Relaxed point defects in ZrO2 (P21/c)

Each is one defect in a periodic cell, named by the atoms that it adds and removes. Nearby atoms may have rearranged, and its site needn't be the most stable one. Unless it was free, the lattice is the bulk crystal's, which may come from another functional.

One interstitial Pd atom (O48PdZr24), relaxed in r2SCAN with the lattice free:
73
Lattice="-6.0612 -5.2671 5.3159 -6.0536 5.2263 5.285 8.6971 0.0698 -21.131" pbc="T T T"
O 5.202 0.946 -17.676
Zr 6.943 -0.158 -17.419
Zr 4.01 2.468 -16.961
Zr 3.989 -2.787 -16.932
O 2.898 -1.222 -15.708
O 2.897 4.041 -15.734
O 4.727 1.847 -15.04
Zr 3.57 0.29 -14.327
O 1.948 -3.838 -13.304
O 1.972 1.382 -13.33
O 2.433 -1.293 -13.065
O 2.439 3.907 -13.134
O 4.345 0.962 -12.458
O -0.864 0.934 -12.378
Zr 0.851 -0.17 -12.09
O -0.328 -1.696 -11.359
O -0.311 3.544 -11.417
O 1.555 1.32 -10.704
O 1.963 -1.236 -10.403
O -1.274 1.766 -9.745
Zr 0.489 2.934 -9.552
Zr 0.402 -2.363 -9.413
Zr -2.509 0.24 -9.003
Zr 2.697 0.26 -9.016
O -0.694 4.512 -8.85
O -0.761 -0.826 -8.702
O 1.145 1.405 -8.072
O 1.561 -1.319 -7.765
Pd -0.608 2.339 -7.214
O -1.96 0.643 -6.953
Zr -0.032 -0.304 -6.744
Zr -2.939 -2.851 -6.394
Zr -3.067 2.455 -6.31
O -1.169 -1.824 -6.083
O -1.385 3.798 -5.955
O 0.711 1.207 -5.358
O -4.567 1.293 -5.354
O -4.002 -1.235 -5.201
O 1.129 -1.307 -5.132
O -2.177 -3.525 -4.458
O -2.17 1.794 -4.476
Zr -0.448 2.892 -4.156
Zr -0.448 -2.42 -4.146
Zr -3.35 0.244 -3.746
O -1.61 -0.855 -3.48
O -4.938 1.382 -2.734
O -4.364 -1.268 -2.558
O -2.607 -4.338 -1.805
O -2.585 0.918 -1.841
Zr -6.03 -0.2 -1.562
Zr -0.882 -0.208 -1.535
Zr -3.818 -2.822 -1.086
Zr -3.801 2.399 -1.089
O -2.083 -1.721 -0.816
O -5.369 1.244 -0.102
O -4.937 -1.302 0.136
O -3.052 -3.506 0.827
O -3.045 1.729 0.818
Zr -4.249 0.217 1.541
O -2.526 -0.881 1.814
O -7.728 -0.922 1.928
O -5.835 1.333 2.535
O -5.844 -3.886 2.564
O -5.366 -1.349 2.782
O -5.358 3.891 2.773
Zr -6.95 -0.236 3.79
O -8.15 -1.737 4.526
O -6.276 -3.981 5.197
O -6.271 1.266 5.169
Zr -7.387 -2.414 6.42
Zr -7.383 2.817 6.382
Zr -10.314 0.195 6.851
O -8.592 -0.909 7.137
